Crystal record: Nb2Cu3Al (P63/mmc)

The starting structure is a guess, made by putting other elements into another crystal's structure, and relaxing or resizing it with learned potentials.

Method
Structure relaxed by r2SCAN in our DFT code. Also run on that structure: the hybrid HSE06 (our DFT code). Relaxed separately: PBEsol (our DFT code) and the machine-learned potential PET-OMat-S.

Computing times, on virtual CPUs of a shared AMD EPYC server
Method | k-points | One run
r2SCAN (our DFT code) | 7×7×4 | 77 s on 2 CPUs
r2SCAN (VASP) | 7×7×4 | not given
PBEsol (our DFT code) | 7×7×4 | 56 s on 1 CPU
r2SCAN+D3(BJ) (our DFT code) | 7×7×4 | 64 s on 1 CPU
HSE06 (our DFT code) | 7×7×4 | 94 s on 12 CPUs
HSE12s (our DFT code) | 7×7×4 | 2.4 min on 12 CPUs
PET-OMat-S | n/a | under 1 s on 1 CPU
PBEsol+DMFT (w2dynamics) | 8×8×4 | not given
One run is the wall time to compute the 12-atom cell from scratch, at fixed geometry with those k-points, plus any analysis of its bands, orbitals and charges, which differs between methods. DMFT's k-points and times are for primitive cells, which can have fewer atoms, and one run covers its bands and all the iterations of its loop.

r2SCAN tends to overstate a metal's moments. HSE06 tends to make a metal's bands too wide and its moments too large, so a GGA is often nearer to measurement. The density of states is a broadened average over interpolated bands, and can be 20% or more from the value at the Fermi level itself. The spins were started parallel, and another order may lie lower.

Structure
data_Nb2Cu3Al
_symmetry_space_group_name_H-M 'P63/mmc'
_symmetry_Int_Tables_number 194
_cell_length_a 4.956
_cell_length_b 4.956
_cell_length_c 7.931
_cell_angle_alpha 90
_cell_angle_beta 90
_cell_angle_gamma 120
loop_
_atom_site_label
_atom_site_fract_x
_atom_site_fract_y
_atom_site_fract_z
Al1 0 0 0
Cu1 0.3425 0.1712 0.25
Nb1 0.3333 0.6667 0.0638

Properties
Formation energy (eV/atom): r2SCAN gives −0.156, PBEsol gives −0.125, PET-OMat-S gives −0.144
Spin moment per atom (μB): r2SCAN gives 0.29, HSE06 gives 0.32, PBEsol gives 0.12
Volume per atom (Å³): r2SCAN gives 14.06, PBEsol gives 13.81, PET-OMat-S gives 14.23
Bulk modulus (GPa): PBEsol gives 177, PET-OMat-S gives 162
Density of states within 0.4 eV of E_F (states/eV per atom): r2SCAN gives 0.78, HSE06 gives 0.55, PBEsol gives 1.12
Shear modulus (GPa): PBEsol gives 67, PET-OMat-S gives 75

It has no band gap in r2SCAN, and the states at the Fermi level are mainly Nb d. It has none in HSE06 or HSE12s either. Dynamical mean-field theory (PBEsol+DMFT in w2dynamics; U = 3 eV and J = 0.48 eV on Nb d) describes the paramagnet at 600 K. Such results depend on U and J. The paramagnet is a Fermi liquid. It has a mass enhancement of 1.2 and no large unscreened d moment.

Stability
At 0 K, PBEsol finds no imaginary vibration at the zone centre.